Relaxed point defects in MgGeO3 (Cmcm)

Each is one defect in a periodic cell, named by the atoms that it adds and removes. Nearby atoms may have rearranged, and its site needn't be the most stable one. Unless it was free, the lattice is the bulk crystal's, which may come from another functional.

O in place of one Ge atom (Ge23Mg24O73, charge -3, atomic moments summing to 0.9 μB), loosely relaxed in r2SCAN:
120
Lattice="8.4284 0 -6.9308 8.4284 0 6.9308 0 -9.3411 -6.9308" pbc="T T T"
O 8.427 -9.25 -12.982
O 7.049 -8.182 -10.826
O 9.806 -8.182 -10.826
O 8.428 -5.949 -9.956
O 5.648 -8.559 -8.683
O 11.205 -8.56 -8.683
Mg 4.231 -7.106 -8.667
Mg 7.025 -7.084 -8.674
Mg 9.829 -7.084 -8.671
Mg 12.623 -7.106 -8.669
O 7.013 -3.993 -8.692
O 9.843 -3.993 -8.692
O 8.427 -8.535 -8.63
O 5.619 -5.938 -7.375
O 11.237 -5.938 -7.374
O 8.428 -5.94 -7.34
Ge 7.036 -4.68 -6.986
Ge 9.82 -4.68 -6.986
Ge 2.825 -9.333 -6.931
Ge 14.029 -9.332 -6.93
O 4.311 -8.119 -6.519
O 7.048 -8.115 -6.525
O 9.807 -8.115 -6.525
O 12.544 -8.12 -6.519
O 1.727 -7.922 -6.526
O 15.127 -7.922 -6.525
O 5.596 -3.513 -6.493
O 8.428 -3.459 -6.493
O 11.26 -3.513 -6.492
Mg 6.948 -2.305 -5.404
Mg 9.908 -2.305 -5.404
Mg 5.618 -6.92 -5.239
Mg 8.428 -6.882 -5.212
Mg 11.238 -6.92 -5.24
O 4.194 -5.473 -5.221
O 7.015 -5.453 -5.228
O 9.842 -5.453 -5.228
O 12.663 -5.474 -5.221
O 5.606 -0.806 -5.168
O 11.25 -0.806 -5.168
Mg 2.803 -6.94 -5.115
Mg 14.054 -6.94 -5.113
O 8.428 -0.929 -5.076
O 6.985 -8.074 -3.969
O 9.87 -8.074 -3.969
O 4.182 -8.122 -3.904
O 12.673 -8.123 -3.904
O 2.778 -3.453 -3.905
O 14.078 -3.453 -3.905
O 5.606 -3.442 -3.904
O 8.428 -3.446 -3.887
O 11.25 -3.442 -3.904
Ge 5.612 -9.325 -3.476
Ge 8.427 -9.264 -3.53
Ge 11.244 -9.325 -3.476
Ge 1.367 -4.707 -3.477
Ge 4.205 -4.67 -3.488
Ge 7.021 -4.675 -3.479
Ge 9.835 -4.675 -3.48
Ge 12.65 -4.67 -3.489
Ge 15.489 -4.707 -3.477
Ge 5.623 -0.041 -3.46
Ge 11.231 -0.04 -3.461
Ge 8.428 -0.013 -3.348
O 2.811 -5.936 -3.085
O 5.6 -5.895 -3.079
O 8.428 -5.894 -3.071
O 11.255 -5.895 -3.078
O 14.045 -5.936 -3.085
O 7.027 -1.253 -2.982
O 9.828 -1.253 -2.981
O 4.201 -1.241 -3.031
O 12.654 -1.24 -3.032
O 5.571 -8.552 -1.769
O 11.283 -8.551 -1.769
O 8.427 -8.526 -1.847
O 4.17 -3.872 -1.758
O 12.686 -3.872 -1.758
Mg 2.651 -2.452 -1.846
Mg 14.204 -2.452 -1.844
O 7.005 -3.892 -1.738
O 9.85 -3.893 -1.739
Mg 8.428 -2.462 -1.72
Mg 5.573 -2.427 -1.707
Mg 11.283 -2.427 -1.71
Mg 7.017 -7.173 -1.593
Mg 9.837 -7.172 -1.596
O 5.586 -5.849 -0.499
O 11.27 -5.85 -0.498
O 8.428 -5.932 -0.447
O 1.729 -1.38 -0.412
O 15.126 -1.379 -0.411
O 4.316 -1.23 -0.394
O 7.053 -1.241 -0.407
O 9.801 -1.241 -0.407
O 12.539 -1.231 -0.395
Ge 4.204 -4.685 -0.029
Ge 7.013 -4.685 0.001
Ge 9.843 -4.685 0
Ge 12.651 -4.685 -0.029
Ge 5.651 -0.007 -0.001
Ge 8.427 -0.013 0.013
Ge 11.204 -0.007 -0.001
O 8.428 -3.463 0.379
O 5.616 -3.447 0.417
O 11.239 -3.447 0.417
Mg 8.428 -7.17 1.395
O 7.043 -5.501 1.708
O 9.814 -5.501 1.708
Mg 4.241 -2.235 1.652
Mg 12.614 -2.235 1.652
O 5.645 -0.798 1.747
O 8.428 -0.791 1.733
O 11.211 -0.798 1.747
Mg 7.036 -2.258 1.822
Mg 9.819 -2.259 1.821
O 8.428 -3.501 2.945
O 7.026 -1.164 3.878
O 9.829 -1.163 3.877
Mg 8.427 -0.962 5.875

Mg in place of one O atom (Ge24Mg25O71, charge +2), loosely relaxed in r2SCAN:
120
Lattice="8.4284 0 -6.9308 8.4284 0 6.9308 0 -9.3411 -6.9308" pbc="T T T"
O 7.058 -8.109 -10.875
O 9.798 -8.109 -10.875
Ge 5.616 -9.321 -10.38
Ge 11.243 -9.321 -10.38
Mg 8.427 -6.884 -10.237
O 2.821 -8.556 -8.664
O 14.036 -8.556 -8.663
O 8.429 -8.371 -8.704
O 5.616 -8.558 -8.637
O 11.241 -8.558 -8.637
Mg 6.883 -7.15 -8.125
Mg 9.975 -7.15 -8.127
O 8.429 -5.879 -7.494
O 5.607 -5.877 -7.326
O 11.25 -5.877 -7.327
Ge 2.813 -9.33 -6.932
Ge 14.044 -9.33 -6.932
Ge 7.017 -4.622 -6.931
Ge 9.841 -4.622 -6.931
O 1.393 -8.124 -6.559
O 15.465 -8.124 -6.559
O 4.217 -8.113 -6.492
O 12.64 -8.113 -6.492
O 5.611 -3.422 -6.504
O 8.429 -3.436 -6.508
O 11.246 -3.422 -6.504
O 7.023 -8.132 -6.437
O 9.834 -8.132 -6.438
Mg 2.803 -6.899 -5.182
Mg 14.056 -6.9 -5.183
O 4.194 -5.438 -5.194
O 7.036 -5.447 -5.229
O 9.822 -5.447 -5.229
O 12.664 -5.438 -5.194
Mg 7.013 -2.245 -5.247
Mg 9.845 -2.245 -5.248
O 5.634 -0.756 -5.187
O 8.429 -0.819 -5.231
O 11.224 -0.756 -5.187
Mg 5.598 -6.889 -5.125
Mg 11.26 -6.89 -5.124
Mg 8.429 -6.901 -5
O 4.206 -8.097 -3.867
O 7.019 -8.1 -3.862
O 9.839 -8.1 -3.862
O 12.651 -8.098 -3.866
O 2.784 -3.444 -3.89
O 5.603 -3.424 -3.896
O 8.429 -3.413 -3.906
O 11.254 -3.424 -3.896
O 14.072 -3.444 -3.89
Ge 4.193 -4.66 -3.463
Ge 12.663 -4.659 -3.463
Ge 1.372 -4.623 -3.453
Ge 7.021 -4.633 -3.489
Ge 9.836 -4.633 -3.489
Ge 15.483 -4.622 -3.454
Ge 8.428 -0.082 -3.527
O 5.626 -5.89 -3.071
O 8.429 -5.884 -3.098
O 11.231 -5.889 -3.071
O 2.795 -5.909 -3.043
O 14.062 -5.907 -3.042
O 4.228 -1.227 -3.038
O 7.027 -1.203 -3.029
O 9.831 -1.201 -3.029
O 12.63 -1.228 -3.037
Mg 4.229 -7.086 -1.796
Mg 7.011 -7.1 -1.834
Mg 9.847 -7.1 -1.834
Mg 12.629 -7.086 -1.799
O 7.013 -3.855 -1.761
O 9.843 -3.855 -1.761
Mg 5.6 -2.418 -1.769
Mg 11.256 -2.418 -1.769
O 8.429 -8.563 -1.746
O 4.206 -3.883 -1.731
O 12.65 -3.883 -1.731
O 1.402 -3.847 -1.718
O 15.455 -3.848 -1.719
Mg 2.811 -2.41 -1.708
Mg 8.428 -2.421 -1.692
Mg 14.046 -2.409 -1.708
O 8.429 -5.849 -0.562
O 5.626 -5.884 -0.431
O 11.231 -5.884 -0.431
O 1.42 -1.244 -0.427
O 4.207 -1.238 -0.409
O 7.04 -1.197 -0.425
O 9.817 -1.197 -0.425
O 12.65 -1.238 -0.409
O 15.437 -1.244 -0.427
Ge 4.226 -4.656 0.009
Ge 12.631 -4.656 0.009
Ge 7.01 -4.634 -0.044
Ge 9.847 -4.634 -0.044
Ge 5.59 -0.034 0.036
Ge 11.267 -0.034 0.036
Ge 8.429 -0.01 0.054
O 5.632 -3.426 0.423
O 8.429 -3.44 0.392
O 11.226 -3.426 0.422
Mg 8.429 -6.891 1.044
O 7.094 -5.508 1.713
O 9.764 -5.508 1.712
Mg 7.022 -2.251 1.76
Mg 9.835 -2.252 1.758
Mg 4.197 -2.235 1.768
Mg 12.661 -2.236 1.769
O 5.616 -0.795 1.752
O 8.429 -0.787 1.753
O 11.242 -0.795 1.752
O 8.428 -3.332 3.016
Ge 5.613 -0.006 3.48
Ge 8.428 -0.012 3.473
Ge 11.244 -0.007 3.48
O 7.015 -1.221 3.896
O 9.842 -1.22 3.897
Mg 8.429 -2.409 5.129
Ge 8.429 -0.057 6.883

Mg in place of one O atom (Ge24Mg25O71, charge +4), loosely relaxed in r2SCAN:
120
Lattice="8.4284 0 -6.9308 8.4284 0 6.9308 0 -9.3411 -6.9308" pbc="T T T"
O 7.084 -8.062 -10.812
O 9.79 -8.074 -10.812
Ge 5.619 -9.313 -10.366
Ge 11.244 -9.315 -10.365
Mg 8.448 -6.789 -10.21
O 2.813 -8.572 -8.651
O 14.046 -8.573 -8.651
O 8.433 -8.455 -8.68
Mg 4.19 -7.108 -8.698
Mg 12.669 -7.108 -8.696
Mg 8.426 -2.422 -8.686
O 5.604 -8.568 -8.626
O 11.257 -8.569 -8.623
Mg 6.879 -7.195 -8.138
Mg 9.984 -7.197 -8.127
O 8.432 -5.903 -7.942
O 5.581 -5.89 -7.348
O 11.273 -5.888 -7.345
Ge 6.974 -4.637 -6.987
Ge 9.879 -4.637 -6.987
Ge 8.429 -0.059 -6.96
Ge 2.805 -9.32 -6.911
Ge 14.054 -9.321 -6.912
O 8.427 -3.517 -6.613
O 1.387 -8.118 -6.536
O 4.208 -8.096 -6.491
O 12.651 -8.097 -6.491
O 15.469 -8.119 -6.538
O 5.596 -3.435 -6.519
O 11.257 -3.434 -6.519
O 7.029 -8.131 -6.435
O 9.831 -8.133 -6.431
O 7.062 -5.49 -5.296
O 9.792 -5.49 -5.295
Mg 2.802 -6.913 -5.15
Mg 14.05 -6.91 -5.151
O 4.2 -5.442 -5.178
O 12.653 -5.44 -5.178
Mg 7.013 -2.232 -5.228
Mg 9.848 -2.231 -5.226
O 8.43 -0.805 -5.211
O 5.647 -0.735 -5.169
O 11.215 -0.737 -5.17
Mg 5.599 -6.919 -5.14
Mg 11.255 -6.919 -5.139
Mg 8.427 -6.97 -4.961
O 1.286 -5.556 -5.01
O 15.553 -5.539 -5.036
O 8.427 -3.427 -3.965
O 2.932 -3.356 -3.938
O 5.659 -3.431 -3.915
O 11.196 -3.432 -3.915
O 13.923 -3.355 -3.936
O 4.206 -8.087 -3.845
O 7.029 -8.124 -3.847
O 9.831 -8.124 -3.846
O 12.656 -8.086 -3.845
Ge 4.29 -4.654 -3.453
Ge 12.564 -4.654 -3.454
Ge 7.048 -4.648 -3.525
Ge 9.807 -4.649 -3.527
Ge 1.605 -4.475 -3.506
Ge 15.25 -4.477 -3.511
Ge 8.431 -0.061 -3.498
O 5.666 -5.897 -3.067
O 8.428 -5.894 -3.1
O 11.19 -5.897 -3.066
O 2.799 -5.846 -3.018
O 14.057 -5.845 -3.024
O 4.244 -1.219 -3.024
O 7.028 -1.202 -3.026
O 9.831 -1.206 -3.026
O 12.617 -1.221 -3.023
Mg 7.017 -7.137 -1.843
Mg 9.841 -7.138 -1.841
O 7.044 -3.851 -1.783
O 1.464 -3.829 -1.77
O 9.81 -3.85 -1.787
O 15.391 -3.833 -1.771
Mg 5.629 -2.397 -1.794
Mg 8.427 -2.382 -1.789
Mg 11.225 -2.397 -1.797
O 8.429 -8.586 -1.733
O 4.248 -3.879 -1.727
O 12.605 -3.881 -1.727
Mg 2.857 -2.361 -1.629
Mg 13.997 -2.364 -1.632
O 8.428 -5.838 -0.5
O 5.669 -5.882 -0.382
O 11.181 -5.883 -0.376
O 1.418 -1.253 -0.399
O 15.44 -1.255 -0.399
O 4.199 -1.241 -0.38
O 7.027 -1.213 -0.406
O 9.833 -1.214 -0.405
O 12.66 -1.243 -0.379
Ge 7.022 -4.617 -0.087
Ge 9.83 -4.615 -0.095
Ge 4.248 -4.66 0.021
Ge 12.605 -4.661 0.022
Ge 5.576 -0.023 0.039
Ge 8.43 -0.005 0.03
Ge 11.284 -0.024 0.041
O 8.429 -3.456 0.443
O 5.669 -3.439 0.433
O 11.183 -3.444 0.435
Mg 8.423 -6.913 1.095
Mg 6.997 -2.178 1.578
Mg 9.863 -2.179 1.576
O 8.43 -0.799 1.742
Mg 4.181 -2.205 1.764
Mg 12.68 -2.204 1.769
O 5.6 -0.771 1.754
O 11.261 -0.771 1.756
O 8.427 -3.55 3.122
Ge 8.43 -0.059 3.487
Ge 5.618 -0.02 3.49
Ge 11.241 -0.02 3.491
O 7.018 -1.262 3.891
O 9.841 -1.261 3.891

Mg in place of one O atom (Ge24Mg25O71, charge +3, atomic moments summing to 0.6 μB), loosely relaxed in r2SCAN:
120
Lattice="8.4284 0 -6.9308 8.4284 0 6.9308 0 -9.3411 -6.9308" pbc="T T T"
O 7.06 -8.094 -10.869
O 9.796 -8.093 -10.869
Ge 5.615 -9.318 -10.379
Ge 11.242 -9.317 -10.379
Mg 8.427 -6.86 -10.24
O 2.818 -8.568 -8.661
O 14.039 -8.567 -8.661
O 8.428 -8.376 -8.706
Mg 4.195 -7.1 -8.716
Mg 12.662 -7.1 -8.715
Mg 8.429 -2.417 -8.7
O 5.614 -8.56 -8.635
O 11.243 -8.56 -8.635
Mg 6.879 -7.165 -8.122
Mg 9.978 -7.165 -8.123
O 8.428 -5.878 -7.584
O 5.598 -5.882 -7.332
O 11.259 -5.882 -7.332
Ge 2.809 -9.33 -6.928
Ge 14.048 -9.33 -6.928
Ge 7.01 -4.635 -6.943
Ge 9.847 -4.635 -6.943
O 1.393 -8.122 -6.56
O 15.465 -8.122 -6.559
O 4.213 -8.108 -6.496
O 12.644 -8.108 -6.496
O 8.429 -3.454 -6.542
O 5.612 -3.428 -6.513
O 11.245 -3.428 -6.513
O 7.027 -8.133 -6.434
O 9.831 -8.133 -6.434
Mg 2.807 -6.909 -5.187
Mg 14.051 -6.909 -5.189
O 7.045 -5.462 -5.242
O 9.813 -5.462 -5.242
O 4.198 -5.438 -5.184
O 12.661 -5.438 -5.184
Mg 7.015 -2.241 -5.241
Mg 9.843 -2.241 -5.242
O 8.429 -0.814 -5.228
O 5.64 -0.749 -5.185
O 11.218 -0.749 -5.185
Mg 5.6 -6.902 -5.126
Mg 11.258 -6.902 -5.126
O 1.322 -5.514 -5.15
O 15.537 -5.515 -5.148
Mg 8.429 -6.928 -4.984
O 4.205 -8.091 -3.86
O 7.021 -8.111 -3.856
O 9.836 -8.111 -3.856
O 12.652 -8.091 -3.861
O 2.852 -3.398 -3.911
O 5.628 -3.427 -3.902
O 8.429 -3.42 -3.923
O 11.229 -3.427 -3.902
O 14.004 -3.398 -3.911
Ge 4.242 -4.655 -3.459
Ge 12.615 -4.655 -3.459
Ge 7.035 -4.641 -3.494
Ge 9.823 -4.641 -3.494
Ge 1.497 -4.548 -3.488
Ge 15.36 -4.546 -3.488
Ge 8.429 -0.069 -3.524
O 5.636 -5.895 -3.06
O 8.429 -5.891 -3.087
O 11.221 -5.895 -3.06
O 2.784 -5.882 -3.039
O 14.074 -5.881 -3.037
O 4.234 -1.224 -3.034
O 7.03 -1.196 -3.028
O 9.828 -1.196 -3.028
O 12.623 -1.223 -3.034
Mg 7.013 -7.118 -1.831
Mg 9.844 -7.118 -1.831
O 7.024 -3.854 -1.764
O 9.833 -3.854 -1.764
Mg 5.612 -2.41 -1.781
Mg 11.245 -2.409 -1.781
O 8.428 -8.576 -1.742
O 1.416 -3.857 -1.746
O 4.22 -3.884 -1.73
O 12.636 -3.884 -1.73
O 15.441 -3.857 -1.746
Mg 2.828 -2.395 -1.678
Mg 8.428 -2.407 -1.715
Mg 14.029 -2.395 -1.677
O 8.429 -5.843 -0.528
O 5.645 -5.884 -0.401
O 11.212 -5.884 -0.402
O 1.419 -1.252 -0.424
O 15.438 -1.252 -0.424
O 4.205 -1.242 -0.402
O 7.038 -1.202 -0.42
O 9.82 -1.201 -0.42
O 12.652 -1.242 -0.401
Ge 7.015 -4.627 -0.054
Ge 9.843 -4.627 -0.054
Ge 4.231 -4.658 0.014
Ge 12.626 -4.658 0.014
Ge 0.001 -0.061 -0.044
Ge 5.585 -0.03 0.034
Ge 11.272 -0.03 0.034
Ge 8.429 -0.007 0.05
O 5.643 -3.431 0.429
O 8.429 -3.442 0.413
O 11.215 -3.431 0.429
Mg 8.429 -6.91 1.066
Mg 7.01 -2.216 1.694
Mg 9.848 -2.216 1.694
O 5.607 -0.784 1.75
O 11.251 -0.783 1.75
Mg 4.189 -2.222 1.76
Mg 12.668 -2.221 1.76
O 8.429 -0.794 1.751
O 8.428 -3.429 3.045
Ge 5.615 -0.013 3.482
Ge 8.428 -0.029 3.479
Ge 11.243 -0.013 3.482
O 7.019 -1.245 3.886
O 9.838 -1.244 3.886

Mg in place of one O atom (Ge24Mg25O71, charge +1, atomic moments summing to 0.8 μB), loosely relaxed in r2SCAN:
120
Lattice="8.4284 0 -6.9308 8.4284 0 6.9308 0 -9.3411 -6.9308" pbc="T T T"
O 7.048 -8.096 -10.877
O 9.809 -8.097 -10.877
Ge 5.612 -9.317 -10.387
Ge 11.246 -9.317 -10.387
Mg 8.43 -6.825 -10.291
O 8.429 -8.364 -8.718
O 5.611 -8.554 -8.646
O 11.245 -8.553 -8.646
Mg 6.887 -7.125 -8.163
Mg 9.97 -7.124 -8.161
O 8.429 -5.857 -7.46
O 5.628 -5.862 -7.315
O 11.229 -5.861 -7.315
Ge 2.813 -9.326 -6.939
Ge 14.044 -9.326 -6.939
Ge 7.019 -4.6 -6.911
Ge 9.838 -4.599 -6.911
O 1.393 -8.127 -6.572
O 15.464 -8.128 -6.572
O 4.222 -8.114 -6.502
O 7.027 -8.129 -6.458
O 9.83 -8.129 -6.457
O 12.635 -8.114 -6.502
O 5.597 -3.407 -6.473
O 8.429 -3.416 -6.458
O 11.261 -3.407 -6.473
Mg 2.818 -6.885 -5.161
Mg 14.039 -6.885 -5.161
O 4.215 -5.431 -5.204
O 7.042 -5.432 -5.221
O 9.816 -5.432 -5.221
O 12.643 -5.431 -5.204
Mg 7.014 -2.231 -5.233
Mg 9.844 -2.231 -5.233
O 8.429 -0.802 -5.229
Mg 5.61 -6.878 -5.139
Mg 11.248 -6.878 -5.138
Mg 8.429 -6.89 -5.029
O 4.229 -8.118 -3.89
O 7.025 -8.107 -3.885
O 9.833 -8.107 -3.884
O 12.629 -8.118 -3.89
O 2.785 -3.476 -3.862
O 14.071 -3.476 -3.862
O 5.615 -3.415 -3.88
O 8.429 -3.403 -3.877
O 11.242 -3.414 -3.879
Ge 4.225 -4.666 -3.454
Ge 12.632 -4.666 -3.455
Ge 7.031 -4.631 -3.479
Ge 9.827 -4.631 -3.479
Ge 8.428 -0.055 -3.519
Ge 1.396 -4.688 -3.364
Ge 15.461 -4.688 -3.365
O 5.677 -5.892 -3.077
O 8.429 -5.888 -3.107
O 11.18 -5.892 -3.077
O 2.968 -5.955 -3.026
O 13.889 -5.953 -3.025
O 4.224 -1.231 -3.046
O 7.026 -1.195 -3.043
O 9.831 -1.194 -3.043
O 12.633 -1.232 -3.045
O 8.428 -8.566 -1.763
Mg 4.243 -7.079 -1.796
Mg 7.016 -7.095 -1.846
Mg 9.841 -7.095 -1.846
Mg 12.614 -7.079 -1.796
Mg 5.613 -2.415 -1.768
Mg 11.244 -2.415 -1.767
O 5.614 -8.557 -1.746
O 11.243 -8.557 -1.746
O 4.222 -3.868 -1.72
O 7.017 -3.856 -1.747
O 9.839 -3.856 -1.747
O 12.635 -3.868 -1.72
O 1.422 -3.8 -1.662
O 15.435 -3.802 -1.662
Mg 2.827 -2.4 -1.707
Mg 8.429 -2.426 -1.671
Mg 14.03 -2.401 -1.706
O 8.428 -5.86 -0.599
O 5.6 -5.886 -0.454
O 11.257 -5.886 -0.454
O 7.042 -1.192 -0.452
O 9.815 -1.192 -0.452
O 1.423 -1.238 -0.43
O 4.21 -1.233 -0.421
O 12.648 -1.234 -0.42
O 15.434 -1.238 -0.43
Ge 4.221 -4.651 0.007
Ge 12.636 -4.651 0.007
Ge 7.005 -4.649 -0.031
Ge 9.852 -4.649 -0.031
Ge 5.596 -0.036 0.026
Ge 8.429 -0.016 0.044
Ge 11.261 -0.036 0.026
O 8.429 -3.45 0.405
O 5.634 -3.428 0.436
O 11.223 -3.429 0.436
Mg 8.429 -6.889 1.011
O 7.079 -5.537 1.664
O 9.778 -5.538 1.663
O 2.804 -0.754 1.738
O 5.63 -0.814 1.738
O 8.429 -0.807 1.74
O 11.228 -0.814 1.739
O 14.054 -0.754 1.738
Mg 7.029 -2.305 1.823
Mg 9.828 -2.305 1.821
Mg 4.201 -2.249 1.757
Mg 12.656 -2.249 1.758
O 8.428 -3.359 3.063
Ge 5.617 -0.012 3.463
Ge 8.429 -0.013 3.453
Ge 11.24 -0.012 3.463
O 7.017 -1.223 3.886
O 9.84 -1.223 3.887
Mg 8.428 -2.417 5.084
Ge 8.429 -0.06 6.874

Mg in place of one Ge atom (Ge23Mg25O72, charge -2), loosely relaxed in r2SCAN:
120
Lattice="8.4284 0 -6.9308 8.4284 0 6.9308 0 -9.3411 -6.9308" pbc="T T T"
O 7.025 -8.124 -10.796
O 9.829 -8.123 -10.796
O 8.428 -5.899 -9.959
O 5.614 -8.557 -8.667
O 8.427 -8.581 -8.669
O 11.239 -8.557 -8.667
Mg 4.214 -7.103 -8.661
Mg 7.028 -7.124 -8.704
Mg 9.826 -7.124 -8.704
Mg 12.64 -7.103 -8.667
O 7.033 -3.879 -8.662
Mg 8.429 -2.351 -8.538
O 5.616 -5.907 -7.362
O 8.428 -5.908 -7.354
O 11.24 -5.907 -7.362
Ge 4.214 -4.671 -6.932
Ge 7.02 -4.686 -6.941
Ge 9.836 -4.687 -6.942
O 4.236 -8.112 -6.519
O 7.026 -8.107 -6.534
O 9.827 -8.107 -6.533
O 12.619 -8.113 -6.518
O 1.515 -8.03 -6.495
O 15.34 -8.03 -6.494
O 5.608 -3.469 -6.495
O 8.428 -3.453 -6.513
O 11.248 -3.469 -6.494
Mg 2.796 -6.945 -5.254
Mg 7.031 -2.209 -5.295
Mg 9.824 -2.21 -5.293
Mg 5.614 -6.932 -5.191
Mg 8.428 -6.925 -5.187
Mg 11.243 -6.932 -5.194
Mg 14.061 -6.946 -5.249
O 1.395 -5.464 -5.201
O 4.203 -5.471 -5.201
O 7.021 -5.464 -5.205
O 9.837 -5.464 -5.206
O 12.654 -5.472 -5.201
O 5.604 -0.79 -5.182
O 11.251 -0.79 -5.183
O 8.428 -0.831 -5.119
O 4.203 -8.11 -3.891
O 6.991 -8.098 -3.942
O 9.863 -8.096 -3.939
O 12.652 -8.11 -3.892
O 8.428 -3.451 -3.885
O 2.801 -3.447 -3.896
O 5.609 -3.448 -3.89
O 11.246 -3.448 -3.89
O 14.055 -3.447 -3.895
Ge 5.62 -9.336 -3.468
Ge 8.427 -9.3 -3.452
Ge 11.235 -9.336 -3.468
Ge 1.395 -4.672 -3.466
Ge 4.207 -4.671 -3.467
Ge 7.023 -4.673 -3.466
Ge 9.833 -4.672 -3.466
Ge 12.649 -4.672 -3.466
Ge 15.461 -4.671 -3.466
Ge 5.619 -0.008 -3.463
Ge 8.428 -0.043 -3.48
Ge 11.234 -0.008 -3.464
O 2.802 -5.896 -3.037
O 5.609 -5.895 -3.044
O 8.428 -5.893 -3.049
O 11.247 -5.896 -3.044
O 14.055 -5.897 -3.037
O 4.203 -1.234 -3.041
O 6.991 -1.247 -2.992
O 9.863 -1.248 -2.992
O 12.651 -1.233 -3.04
O 8.426 -8.512 -1.813
O 5.604 -8.554 -1.749
O 11.25 -8.553 -1.749
O 1.395 -3.879 -1.732
O 4.203 -3.872 -1.732
O 7.019 -3.88 -1.727
O 9.836 -3.88 -1.728
O 12.653 -3.872 -1.732
Mg 2.795 -2.398 -1.684
Mg 5.614 -2.411 -1.74
Mg 8.427 -2.42 -1.744
Mg 11.242 -2.411 -1.74
Mg 14.062 -2.399 -1.685
Mg 7.029 -7.135 -1.624
Mg 9.824 -7.134 -1.642
O 5.609 -5.874 -0.438
O 8.427 -5.892 -0.419
O 11.248 -5.875 -0.437
O 1.515 -1.314 -0.438
O 15.34 -1.313 -0.437
O 4.236 -1.232 -0.414
O 7.027 -1.237 -0.4
O 9.827 -1.236 -0.4
O 12.618 -1.23 -0.414
Ge 4.214 -4.673 -0.002
Ge 7.021 -4.656 0.009
Ge 9.834 -4.658 0.008
Mg 0 -0.002 0
Ge 2.763 -0.002 -0.001
Ge 5.612 -0.002 -0.001
Ge 8.427 -0.002 0
Ge 11.242 -0.001 -0.001
Ge 14.092 -0.002 -0.001
O 5.616 -3.437 0.429
O 8.428 -3.434 0.423
O 11.24 -3.437 0.428
Mg 8.429 -6.992 1.613
O 7.033 -5.464 1.73
Mg 4.214 -2.24 1.728
Mg 12.64 -2.24 1.729
O 5.615 -0.785 1.734
O 8.427 -0.763 1.737
O 11.24 -0.785 1.734
Mg 7.028 -2.219 1.774
Mg 9.826 -2.219 1.773
O 8.428 -3.445 3.025
O 7.025 -1.22 3.865
O 9.829 -1.22 3.864

Mg in place of one Ge atom (Ge23Mg25O72, charge -1, atomic moments summing to 0.9 μB), relaxed in r2SCAN:
120
Lattice="8.4284 0 -6.9308 8.4284 0 6.9308 0 -9.3411 -6.9308" pbc="T T T"
O 7.026 -8.127 -10.809
O 9.828 -8.128 -10.813
O 8.428 -5.902 -9.963
O 5.618 -8.552 -8.667
O 8.428 -8.568 -8.67
O 11.235 -8.551 -8.669
Mg 4.217 -7.095 -8.663
Mg 7.028 -7.111 -8.703
Mg 9.827 -7.11 -8.698
Mg 12.637 -7.095 -8.669
O 7.031 -3.884 -8.662
O 9.825 -3.884 -8.662
Mg 8.429 -2.374 -8.554
O 5.615 -5.906 -7.36
O 8.428 -5.908 -7.354
O 11.241 -5.906 -7.36
Ge 4.213 -4.672 -6.932
Ge 7.021 -4.686 -6.941
Ge 9.835 -4.686 -6.941
Mg 8.427 -0.001 -6.931
O 4.24 -8.115 -6.513
O 7.029 -8.109 -6.523
O 9.826 -8.11 -6.524
O 12.615 -8.115 -6.513
O 1.517 -8.045 -6.472
O 15.339 -8.044 -6.477
O 5.613 -3.462 -6.496
O 11.244 -3.463 -6.495
O 8.428 -3.444 -6.513
Mg 7.028 -2.236 -5.273
Mg 9.827 -2.235 -5.274
Mg 2.802 -6.931 -5.243
Mg 5.615 -6.922 -5.191
Mg 8.429 -6.916 -5.191
Mg 11.241 -6.923 -5.194
Mg 14.056 -6.933 -5.242
O 4.206 -5.464 -5.202
O 7.021 -5.459 -5.205
O 9.835 -5.458 -5.205
O 12.651 -5.465 -5.201
O 5.612 -0.8 -5.187
O 11.244 -0.8 -5.186
O 8.427 -0.849 -5.12
O 4.205 -8.114 -3.895
O 6.998 -8.103 -3.944
O 9.858 -8.102 -3.941
O 12.649 -8.114 -3.894
O 2.802 -3.444 -3.892
O 5.611 -3.446 -3.887
O 8.428 -3.449 -3.882
O 11.246 -3.445 -3.886
O 14.054 -3.444 -3.891
Ge 5.618 -9.336 -3.469
Ge 8.428 -9.305 -3.456
Ge 11.236 -9.337 -3.47
Ge 1.396 -4.672 -3.466
Ge 4.208 -4.671 -3.466
Ge 7.022 -4.673 -3.465
Ge 9.833 -4.672 -3.467
Ge 12.648 -4.672 -3.467
Ge 15.46 -4.672 -3.466
Ge 5.619 -0.007 -3.463
Ge 8.426 -0.039 -3.476
Ge 11.236 -0.008 -3.463
O 8.428 -5.895 -3.05
O 2.802 -5.899 -3.041
O 5.61 -5.898 -3.047
O 11.245 -5.898 -3.046
O 14.054 -5.899 -3.041
O 4.206 -1.229 -3.038
O 6.997 -1.242 -2.99
O 9.857 -1.241 -2.989
O 12.649 -1.23 -3.038
O 8.427 -8.495 -1.812
O 5.61 -8.544 -1.747
O 11.243 -8.543 -1.745
Mg 9.826 -7.107 -1.665
O 4.205 -3.878 -1.732
O 7.021 -3.885 -1.728
O 9.835 -3.885 -1.728
O 12.65 -3.879 -1.731
Mg 2.8 -2.411 -1.691
Mg 5.615 -2.421 -1.739
Mg 8.428 -2.428 -1.74
Mg 11.241 -2.421 -1.74
Mg 14.055 -2.412 -1.693
Mg 7.027 -7.111 -1.642
O 1.516 -1.299 -0.458
O 15.338 -1.299 -0.459
O 5.612 -5.881 -0.437
O 8.428 -5.899 -0.419
O 11.243 -5.883 -0.436
O 4.24 -1.229 -0.419
O 7.029 -1.233 -0.409
O 9.825 -1.234 -0.409
O 12.615 -1.228 -0.42
Ge 4.214 -4.672 -0.001
Ge 7.02 -4.657 0.009
Ge 9.835 -4.658 0.008
Ge 2.785 -0.004 -0.001
Ge 5.618 -0.001 -0.001
Ge 8.427 -0.001 -0.001
Ge 11.237 -0.001 -0.001
Ge 14.071 0.001 -0.001
O 5.615 -3.437 0.427
O 8.428 -3.436 0.421
O 11.24 -3.438 0.427
Mg 8.426 -6.97 1.626
O 7.031 -5.459 1.73
O 9.825 -5.46 1.73
Mg 4.218 -2.248 1.731
Mg 12.638 -2.248 1.731
O 5.619 -0.792 1.736
O 8.427 -0.776 1.738
O 11.237 -0.792 1.735
Mg 7.028 -2.233 1.769
Mg 9.827 -2.233 1.77
O 8.428 -3.442 3.03
O 7.026 -1.216 3.88
O 9.829 -1.216 3.877
